Relaxed structures: Pnma CaTiO3(001) on P21/c LaTaO4(001)

1 cell of CaTiO3(001) on 1 of LaTaO4(001), with [100] along [010]; the film is strained by +2.1% and +0.0% in the plane and −0.7% along its normal. The learned potential PET-MAD placed the film on the substrate, for up to three pairs of terminations. DFT then relaxed up to 6 Å on each side of the interface, with the rest of the substrate held and the rest of the film rigid, and the same atoms of each slab alone.

The interface (14 Ca, 10 La, 82 O, 10 Ta and 14 Ti atoms), relaxed in r2SCAN+rVV10:
130
Lattice="5.5612 0 0 0 7.6174 0 0 0 51.2" pbc="T T F"
O 4.674 6.213 6.896
La 1.226 5.047 7.275
O 2.657 2.759 7.457
O 0.158 3.07 7.756
O 2.252 7.516 7.834
Ta 1.396 1.602 8.19
Ta 4.119 6.748 8.573
O 5.136 0.768 8.698
O 2.813 5.225 8.963
O 5.516 5.518 9.217
La 4.088 3.267 9.448
O 1.989 1.871 9.928
O 3.739 7.113 10.712
La 1.544 5.932 11.014
O 0.052 3.439 11.301
O 2.677 3.899 11.566
O 0.508 0.638 11.896
Ta 1.48 2.319 11.881
O 3.252 1.579 12.504
Ta 4.26 7.521 12.575
O 5.469 5.933 12.818
O 2.836 6.33 13.057
La 4.29 3.959 13.369
O 0.921 2.684 13.707
O 4.64 0.298 14.5
La 1.271 6.64 14.838
O 2.725 4.269 15.15
O 0.092 4.666 15.389
Ta 1.301 3.078 15.633
O 2.31 1.403 15.703
O 5.09 2.352 16.326
Ta 4.082 0.676 16.397
O 2.873 6.706 16.64
O 5.506 7.103 16.88
La 4.052 4.732 17.191
O 1.86 3.456 17.529
O 3.702 1.071 18.322
La 1.509 7.413 18.66
O 0.056 5.042 18.972
O 2.689 5.439 19.211
O 0.471 2.175 19.525
Ta 1.479 3.851 19.455
Ta 4.257 1.442 20.204
O 3.274 3.124 20.164
O 5.46 7.486 20.45
O 2.82 0.29 20.708
La 4.308 5.478 20.997
O 0.91 4.215 21.322
O 4.656 1.777 22.207
La 1.281 0.557 22.508
O 2.696 5.829 22.742
O 0.062 6.231 22.988
Ta 1.293 4.614 23.314
O 2.331 2.982 23.354
O 5.056 3.893 23.937
Ta 4.112 2.176 24.048
O 2.89 0.66 24.275
La 3.999 6.15 24.702
O 5.526 1.089 24.759
O 1.735 5.11 25.102
O 3.54 2.818 25.994
Ca 1.737 1.324 26.22
O 3.006 7.194 26.702
O 4.652 5.199 27.026
Ca 1.841 5.217 27.333
Ti 4.506 3.309 27.51
Ti 4.446 7.155 27.797
O 4.826 1.357 27.885
O 0.665 3.548 28.44
O 0.678 6.728 28.58
O 3.382 3.584 28.896
O 3.521 6.805 29.283
O 1.897 1.367 29.769
Ti 1.696 3.183 30.031
Ca 4.83 5.095 30.126
Ti 1.692 7.058 30.136
Ca 4.235 1.376 30.251
O 1.644 5.164 30.519
O 0.145 2.982 31.172
O 0.146 7.394 31.228
O 2.965 2.986 31.621
O 2.901 7.394 31.742
O 4.409 5.181 32.375
Ca 1.479 1.372 32.72
Ti 4.517 3.277 32.773
Ca 1.993 5.181 32.827
Ti 4.516 7.086 32.773
O 4.625 1.373 33.171
O 0.57 3.573 33.882
O 0.57 6.79 33.88
O 3.351 3.574 34.327
O 3.35 6.788 34.326
O 1.845 1.373 35.036
Ti 1.736 3.276 35.434
Ca 4.774 5.181 35.381
Ti 1.736 7.086 35.435
Ca 4.26 1.373 35.488
O 1.628 5.181 35.833
O 0.121 2.979 36.543
O 0.123 7.383 36.542
O 2.902 2.98 36.988
O 2.903 7.383 36.988
O 4.409 5.181 37.698
Ca 1.479 1.372 38.042
Ti 4.517 3.277 38.096
Ca 1.993 5.181 38.15
Ti 4.516 7.086 38.096
O 4.625 1.373 38.494
O 0.57 3.573 39.204
O 0.57 6.79 39.203
O 3.349 6.773 39.65
O 3.349 3.59 39.651
O 1.875 1.373 40.369
Ca 4.808 5.181 40.684
Ca 4.275 1.374 40.786
Ti 1.818 3.279 40.782
Ti 1.818 7.085 40.781
O 1.579 5.182 41.152
O 0.034 3.024 41.774
O 0.034 7.338 41.772
O 2.838 3.077 42.331
O 2.838 7.29 42.331
Ti 4.842 3.234 43.405
Ca 1.99 5.184 43.415
O 4.356 5.184 43.397
Ti 4.841 7.132 43.403
Ca 1.938 1.375 43.639
O 4.339 1.375 43.836
O 0.772 3.342 44.318
O 0.772 7.022 44.316

The strained slab of Pnma CaTiO3(001) alone (14 Ca, 42 O and 14 Ti atoms), relaxed in r2SCAN+rVV10:
70
Lattice="5.5612 0 0 0 7.6174 0 0 0 32" pbc="T T F"
O 2.724 3.214 7.119
O 2.724 7.145 7.119
O 4.717 5.179 7.618
Ca 1.557 5.179 7.805
Ca 1.499 1.37 8.027
Ti 4.212 3.321 8.038
Ti 4.212 7.037 8.038
O 4.682 1.371 8.061
O 0.648 3.467 9.096
O 0.649 6.892 9.096
O 3.451 3.532 9.665
O 3.451 6.827 9.665
O 1.913 1.371 10.284
Ca 4.778 5.179 10.648
Ca 4.236 1.37 10.743
Ti 1.663 3.269 10.66
Ti 1.663 7.088 10.661
O 1.609 5.179 11.059
O 0.13 2.959 11.772
O 0.129 7.399 11.771
O 2.911 2.974 12.244
O 2.911 7.384 12.244
O 4.39 5.179 12.937
Ca 1.46 1.37 13.281
Ti 4.498 3.275 13.335
Ti 4.498 7.083 13.335
Ca 1.974 5.179 13.389
O 4.606 1.37 13.733
O 0.551 3.571 14.444
O 0.551 6.787 14.442
O 3.332 3.572 14.889
O 3.331 6.786 14.888
O 1.826 1.37 15.598
Ca 4.755 5.179 15.943
Ti 1.718 3.274 15.996
Ti 1.717 7.084 15.997
Ca 4.241 1.37 16.05
O 1.609 5.179 16.395
O 0.103 2.977 17.105
O 0.104 7.381 17.104
O 2.885 7.38 17.55
O 2.883 2.977 17.55
O 4.39 5.179 18.26
Ca 1.46 1.37 18.604
Ti 4.498 3.275 18.658
Ca 1.974 5.179 18.712
Ti 4.498 7.083 18.658
O 4.606 1.37 19.056
O 0.551 3.571 19.766
O 0.551 6.787 19.765
O 3.331 3.588 20.212
O 3.33 6.771 20.212
O 1.856 1.371 20.931
Ca 4.789 5.179 21.246
Ca 4.256 1.371 21.348
Ti 1.799 3.277 21.344
Ti 1.799 7.083 21.343
O 1.56 5.179 21.714
O 0.015 3.022 22.336
O 0.015 7.336 22.333
O 2.819 3.075 22.893
O 2.819 7.287 22.893
Ti 4.823 3.231 23.967
Ca 1.971 5.181 23.977
O 4.337 5.181 23.959
Ti 4.823 7.13 23.965
Ca 1.92 1.373 24.201
O 4.32 1.373 24.398
O 0.754 3.34 24.88
O 0.753 7.02 24.878
